Relaxed surfaces of ThCs2Ni6P6 (I4/mmm)

Miller indices refer to the conventional cell with roughly a = 3.9 Å, c = 36.9 Å. A slab's termination, or an adsorbate's site, needn't be the most stable one. Unless it was free, the lattice is the bulk crystal's, which may come from another functional.

A (001) slab (4 Cs, 12 Ni, 12 P and 2 Th atoms), relaxed in r2SCAN with the first 16 atoms held:
30
Lattice="5.4589 0 0 0 5.4589 0 0 0 35.6022" pbc="T T F"
P 0 0 12.831
P 2.729 2.729 12.831
Th 2.729 0 14.29
Th 0 2.729 14.29
P 0 0 15.749
P 2.729 2.729 15.749
Ni 1.365 1.365 16.909
Ni 4.094 1.365 16.909
Ni 1.365 4.094 16.909
Ni 4.094 4.094 16.909
P 2.729 0 17.99
P 0 2.729 17.99
Cs 0 0 20.39
Cs 2.729 2.729 20.39
P 2.729 0 22.836
P 0 2.729 22.836
Cs 0 0 8.476
P 2.729 0 10.585
P 0 2.729 10.585
Ni 1.365 1.365 11.673
Ni 4.094 1.365 11.673
Ni 1.365 4.094 11.673
Ni 4.094 4.094 11.673
Ni 1.366 1.363 23.898
Ni 4.093 1.363 23.898
Ni 1.366 4.096 23.898
Ni 4.093 4.096 23.898
P 0 0 24.968
P 2.729 2.729 24.968
Cs 0 2.729 27.092

A (001) slab (4 Cs, 12 Ni, 12 P and 2 Th atoms), relaxed in r2SCAN with the first 14 atoms held:
30
Lattice="3.86 0 0 0 7.72 0 0 0 33.1566" pbc="T T F"
Cs 0 0 12.767
Cs 0 3.86 12.767
P 1.93 1.93 15.166
P 1.93 5.79 15.166
Ni 1.93 0 16.248
Ni 0 1.93 16.248
Ni 1.93 3.86 16.248
Ni 0 5.79 16.248
P 0 0 17.408
P 0 3.86 17.408
Th 1.93 1.93 18.867
Th 1.93 5.79 18.867
P 0 0 20.325
P 0 3.86 20.325
P 0.442 0.476 8.401
P 3.418 4.336 8.401
Ni 2.364 0.04 9.284
Ni 3.438 2.31 9.259
Ni 1.496 3.9 9.284
Ni 0.422 6.17 9.259
P 1.518 1.897 10.205
P 2.342 5.757 10.205
Ni 1.93 0 21.474
Ni 0 1.93 21.474
Ni 1.93 3.86 21.474
Ni 0 5.79 21.474
P 1.93 1.93 22.58
P 1.93 5.79 22.58
Cs 0 0 24.659
Cs 0 3.86 24.659
